Relaxed structures from a DFT study of Mo(N(CH3)2)(NH) adsorbed on Mo/N-terminated β-Mo2N(001)

They can include metastable forms and reference structures, such as a clean host or a free molecule. Learned potentials proposed many of the starting structures, and made any amorphous part.

A slab (C2H7Mo73N38), relaxed in rev-vdW-DF2 with the first 72 atoms held:
120
Lattice="12.0037 0 0 -3.0009 9.0027 0 0 0 27.5" pbc="T T F"
Mo 1.511 1.5 6
Mo 7.512 1.5 6
Mo -1.49 4.501 6
Mo 4.511 4.501 6
Mo 1.51 7.502 6
Mo 7.512 7.502 6
N 0.01 0 6.094
N 6.012 0 6.094
N 3.011 3.001 6.094
N 9.013 3.001 6.094
N 0.01 6.002 6.094
N 6.012 6.002 6.094
Mo 4.511 1.5 6.189
Mo 10.513 1.5 6.189
Mo 1.511 4.501 6.189
Mo 7.512 4.501 6.189
Mo -1.49 7.502 6.189
Mo 4.511 7.502 6.189
Mo 3.011 0 7.997
Mo 9.013 0 7.997
Mo 0.01 3.001 7.997
Mo 6.012 3.001 7.997
Mo 3.011 6.002 7.997
Mo 9.013 6.002 7.997
N 1.511 1.5 8.091
N 7.512 1.5 8.091
N -1.49 4.501 8.091
N 4.511 4.501 8.091
N 1.51 7.502 8.091
N 7.512 7.502 8.091
Mo 0.01 0 8.185
Mo 6.012 0 8.185
Mo 3.011 3.001 8.185
Mo 9.013 3.001 8.185
Mo 0.01 6.002 8.185
Mo 6.012 6.002 8.185
Mo 4.511 1.5 9.993
Mo 10.513 1.5 9.993
Mo 1.511 4.501 9.993
Mo 7.512 4.501 9.993
Mo -1.49 7.502 9.993
Mo 4.511 7.502 9.993
N 3.011 0 10.088
N 9.013 0 10.088
N 0.01 3.001 10.088
N 6.012 3.001 10.088
N 3.011 6.002 10.088
N 9.013 6.002 10.088
Mo 1.511 1.5 10.182
Mo 7.512 1.5 10.182
Mo -1.49 4.501 10.182
Mo 4.511 4.501 10.182
Mo 1.51 7.502 10.182
Mo 7.512 7.502 10.182
Mo 0.01 0 11.99
Mo 6.012 0 11.99
Mo 3.011 3.001 11.99
Mo 9.013 3.001 11.99
Mo 0.01 6.002 11.99
Mo 6.012 6.002 11.99
N 4.511 1.5 12.084
N 10.513 1.5 12.084
N 1.511 4.501 12.084
N 7.512 4.501 12.084
N -1.49 7.502 12.084
N 4.511 7.502 12.084
Mo 3.011 0 12.178
Mo 9.013 0 12.178
Mo 0.01 3.001 12.178
Mo 6.012 3.001 12.178
Mo 3.011 6.002 12.178
Mo 9.013 6.002 12.178
N 6 0.022 14.05
N 9.027 2.992 14.05
N -2.977 8.984 14.048
Mo 7.531 1.51 14.15
N 3.012 3.005 14.053
Mo -1.484 4.471 14.13
N 0.013 5.999 14.051
N 5.998 6.013 14.052
Mo 7.484 7.503 14.133
Mo 1.524 1.489 14.152
Mo 10.511 1.481 14.25
Mo 4.514 4.524 14.152
Mo 7.522 4.511 14.238
Mo 1.499 7.511 14.151
Mo 4.47 1.47 14.258
Mo 1.511 4.5 14.256
Mo -1.444 7.537 14.252
Mo 4.516 7.525 14.251
Mo 0.003 0.038 16.037
Mo 0.009 2.998 15.98
Mo 2.961 2.981 16.047
Mo 0.047 6.002 16.045
Mo 3.006 6.003 15.983
Mo 0.01 9.001 15.982
Mo 2.999 8.951 16.038
Mo 6.008 8.999 15.985
Mo 5.992 2.993 16.088
Mo 8.908 3.104 16.117
Mo 6.124 5.907 16.118
Mo 9.027 6.008 16.074
N 7.506 1.446 16.257
N 1.511 1.48 16.348
N -1.429 4.468 16.256
N 4.443 4.517 16.257
N 1.496 7.506 16.347
N 7.497 7.555 16.263
Mo 7.525 4.505 17.877
N 8.84 5.817 18.124
N 6.048 3.041 18.328
H 7.472 1.481 18.634
H 4.502 4.477 18.636
H 9.359 6.342 18.833
H 5.764 1.009 18.911
H 4.022 2.776 18.941
C 6.509 1.824 19.028
C 4.843 3.517 19.038
H 6.615 2.021 20.11
H 5.057 3.634 20.116

A slab (C2H7Mo73N38), relaxed in rev-vdW-DF2 with the first 72 atoms held:
120
Lattice="12.0037 0 0 -3.0009 9.0027 0 0 0 27.5" pbc="T T F"
Mo 1.511 1.5 6
Mo 7.512 1.5 6
Mo -1.49 4.501 6
Mo 4.511 4.501 6
Mo 1.51 7.502 6
Mo 7.512 7.502 6
N 0.01 0 6.094
N 6.012 0 6.094
N 3.011 3.001 6.094
N 9.013 3.001 6.094
N 0.01 6.002 6.094
N 6.012 6.002 6.094
Mo 4.511 1.5 6.189
Mo 10.513 1.5 6.189
Mo 1.511 4.501 6.189
Mo 7.512 4.501 6.189
Mo -1.49 7.502 6.189
Mo 4.511 7.502 6.189
Mo 3.011 0 7.997
Mo 9.013 0 7.997
Mo 0.01 3.001 7.997
Mo 6.012 3.001 7.997
Mo 3.011 6.002 7.997
Mo 9.013 6.002 7.997
N 1.511 1.5 8.091
N 7.512 1.5 8.091
N -1.49 4.501 8.091
N 4.511 4.501 8.091
N 1.51 7.502 8.091
N 7.512 7.502 8.091
Mo 0.01 0 8.185
Mo 6.012 0 8.185
Mo 3.011 3.001 8.185
Mo 9.013 3.001 8.185
Mo 0.01 6.002 8.185
Mo 6.012 6.002 8.185
Mo 4.511 1.5 9.993
Mo 10.513 1.5 9.993
Mo 1.511 4.501 9.993
Mo 7.512 4.501 9.993
Mo -1.49 7.502 9.993
Mo 4.511 7.502 9.993
N 3.011 0 10.088
N 9.013 0 10.088
N 0.01 3.001 10.088
N 6.012 3.001 10.088
N 3.011 6.002 10.088
N 9.013 6.002 10.088
Mo 1.511 1.5 10.182
Mo 7.512 1.5 10.182
Mo -1.49 4.501 10.182
Mo 4.511 4.501 10.182
Mo 1.51 7.502 10.182
Mo 7.512 7.502 10.182
Mo 0.01 0 11.99
Mo 6.012 0 11.99
Mo 3.011 3.001 11.99
Mo 9.013 3.001 11.99
Mo 0.01 6.002 11.99
Mo 6.012 6.002 11.99
N 4.511 1.5 12.084
N 10.513 1.5 12.084
N 1.511 4.501 12.084
N 7.512 4.501 12.084
N -1.49 7.502 12.084
N 4.511 7.502 12.084
Mo 3.011 0 12.178
Mo 9.013 0 12.178
Mo 0.01 3.001 12.178
Mo 6.012 3.001 12.178
Mo 3.011 6.002 12.178
Mo 9.013 6.002 12.178
N 3.007 3.005 14.029
N -0.006 6.015 14.044
N 3.014 8.999 14.026
N 0.009 0.006 14.054
Mo 1.518 1.526 14.135
N 9.013 3.002 14.061
N 6.02 5.992 14.056
Mo 1.525 7.497 14.066
Mo 4.545 1.524 14.249
Mo 7.488 1.49 14.153
Mo -1.501 4.516 14.163
Mo 4.511 4.463 14.164
Mo -1.557 7.452 14.231
Mo 7.521 7.495 14.163
Mo 10.514 1.505 14.263
Mo 1.506 4.52 14.259
Mo 7.539 4.528 14.251
Mo 4.506 7.494 14.251
Mo 9.036 0 15.975
Mo -0.008 3.012 15.978
Mo -0.018 5.965 16.042
Mo 2.991 6.016 15.965
Mo 5.999 6.036 16.046
Mo 9.007 6.011 15.99
Mo 3.122 0.094 16.136
Mo 5.912 2.909 16.075
Mo 3.038 3.019 16.147
Mo 9.023 3.007 16.055
Mo 8.983 8.984 16.051
Mo 6.017 0.065 16.162
N 1.441 1.517 16.235
N 1.493 7.46 16.183
N 7.57 1.512 16.283
N 4.522 4.554 16.283
N 10.483 4.512 16.354
N 7.51 7.49 16.358
Mo 4.317 1.287 17.951
N 5.796 0.15 18.218
N 3.058 2.957 18.36
H 1.379 1.667 18.627
H 4.654 4.323 18.693
H 3.502 8.976 18.937
H 1.059 3.398 18.957
H 3.023 4.989 19.003
C 1.806 2.583 19.053
C 3.659 4.085 19.091
H 1.991 2.421 20.132
H 3.75 3.843 20.165

A slab (C2H7Mo73N38), relaxed in rev-vdW-DF2 with the first 72 atoms held:
120
Lattice="12.0037 0 0 -3.0009 9.0027 0 0 0 27.5" pbc="T T F"
Mo 1.511 1.5 6
Mo 7.512 1.5 6
Mo -1.49 4.501 6
Mo 4.511 4.501 6
Mo 1.51 7.502 6
Mo 7.512 7.502 6
N 0.01 0 6.094
N 6.012 0 6.094
N 3.011 3.001 6.094
N 9.013 3.001 6.094
N 0.01 6.002 6.094
N 6.012 6.002 6.094
Mo 4.511 1.5 6.189
Mo 10.513 1.5 6.189
Mo 1.511 4.501 6.189
Mo 7.512 4.501 6.189
Mo -1.49 7.502 6.189
Mo 4.511 7.502 6.189
Mo 3.011 0 7.997
Mo 9.013 0 7.997
Mo 0.01 3.001 7.997
Mo 6.012 3.001 7.997
Mo 3.011 6.002 7.997
Mo 9.013 6.002 7.997
N 1.511 1.5 8.091
N 7.512 1.5 8.091
N -1.49 4.501 8.091
N 4.511 4.501 8.091
N 1.51 7.502 8.091
N 7.512 7.502 8.091
Mo 0.01 0 8.185
Mo 6.012 0 8.185
Mo 3.011 3.001 8.185
Mo 9.013 3.001 8.185
Mo 0.01 6.002 8.185
Mo 6.012 6.002 8.185
Mo 4.511 1.5 9.993
Mo 10.513 1.5 9.993
Mo 1.511 4.501 9.993
Mo 7.512 4.501 9.993
Mo -1.49 7.502 9.993
Mo 4.511 7.502 9.993
N 3.011 0 10.088
N 9.013 0 10.088
N 0.01 3.001 10.088
N 6.012 3.001 10.088
N 3.011 6.002 10.088
N 9.013 6.002 10.088
Mo 1.511 1.5 10.182
Mo 7.512 1.5 10.182
Mo -1.49 4.501 10.182
Mo 4.511 4.501 10.182
Mo 1.51 7.502 10.182
Mo 7.512 7.502 10.182
Mo 0.01 0 11.99
Mo 6.012 0 11.99
Mo 3.011 3.001 11.99
Mo 9.013 3.001 11.99
Mo 0.01 6.002 11.99
Mo 6.012 6.002 11.99
N 4.511 1.5 12.084
N 10.513 1.5 12.084
N 1.511 4.501 12.084
N 7.512 4.501 12.084
N -1.49 7.502 12.084
N 4.511 7.502 12.084
Mo 3.011 0 12.178
Mo 9.013 0 12.178
Mo 0.01 3.001 12.178
Mo 6.012 3.001 12.178
Mo 3.011 6.002 12.178
Mo 9.013 6.002 12.178
N 0.008 6.016 14.037
N 6.007 6.008 14.047
N 11.994 0.015 14.056
Mo 1.545 1.51 14.142
N 3.016 2.999 14.051
N 9.015 3.01 14.052
Mo -1.487 4.517 14.142
Mo 4.51 4.506 14.086
N 3.017 8.998 14.068
Mo 10.438 1.445 14.228
Mo 7.528 1.485 14.165
Mo 1.53 4.534 14.24
Mo -1.509 7.526 14.242
Mo 1.529 7.467 14.17
Mo 7.498 7.504 14.163
Mo 4.491 1.5 14.266
Mo 7.509 4.501 14.256
Mo 4.528 7.519 14.266
Mo 3 0.006 15.999
Mo 0.017 3.009 16.047
Mo 6.036 2.975 15.97
Mo 8.958 2.994 16.048
Mo 6.077 6.03 16.047
Mo 9.001 6.003 15.983
Mo -2.991 8.994 16.047
Mo 6.007 8.999 15.989
Mo 5.983 0.024 16.059
Mo 2.922 3.083 16.133
Mo 2.954 5.86 16.082
Mo 0.045 6.106 16.092
N 4.627 4.482 16.155
N 1.52 1.434 16.305
N 10.437 4.522 16.262
N 1.543 7.557 16.346
N 7.518 1.467 16.356
N 7.521 7.536 16.355
N 2.671 4.391 17.843
Mo 0.753 4.419 17.888
H 3.411 4.467 18.546
H 9.843 3.594 18.761
N -0.429 4.577 19.434
C 10.181 4.219 19.599
H 9.542 5.125 19.64
H 1.144 5.613 20.395
H 10.029 3.65 20.535
C 0.096 5.32 20.57
H -0.488 6.245 20.737
H 0.058 4.714 21.495
